Relaxed point defects in Sn5Te6 (C2/m)

Each is one defect in a periodic cell, named by the atoms that it adds and removes. Nearby atoms may have rearranged, and its site needn't be the most stable one. Unless it was free, the lattice is the bulk crystal's, which may come from another functional.

One interstitial H atom (HSn15Te18), relaxed in r2SCAN with the lattice free:
34
Lattice="-1.2485 6.6473 -7.2711 -1.2485 -6.6473 -7.2711 -12.6855 0 -7.2357" pbc="T T T"
Te -13.917 -0.007 -19.988
Te -11.369 -0.007 -16.334
Sn -13.929 -4.477 -14.607
Sn -10.128 -2.14 -14.567
Sn -10.128 2.125 -14.567
Sn -13.929 4.462 -14.607
Te -8.893 -4.465 -12.743
Te -12.677 -2.221 -12.694
Te -5.058 -2.24 -12.717
Te -8.922 -0.007 -12.741
Te -12.677 2.206 -12.694
Te -5.058 2.225 -12.717
Te -8.893 4.45 -12.743
Sn -3.575 -0.007 -11.08
Sn -7.61 -2.373 -10.975
Sn -7.61 2.358 -10.975
Sn -11.381 -4.304 -10.902
Sn -3.773 -4.35 -10.934
Sn -11.433 -0.007 -10.91
Sn -11.381 4.289 -10.902
Sn -3.773 4.335 -10.934
Te -6.373 -4.442 -9.106
Te -10.157 -2.205 -9.055
Te -2.546 -2.242 -9.101
Te -6.353 -0.007 -9.1
Te -10.157 2.19 -9.055
Te -2.546 2.228 -9.101
Te -6.373 4.427 -9.106
H -7.742 -0.007 -8.166
Sn -5.018 -2.218 -7.256
Sn -5.018 2.204 -7.256
Te -3.858 -0.007 -5.48
Sn -6.357 -0.007 -3.647
Te -1.257 -0.007 -1.81
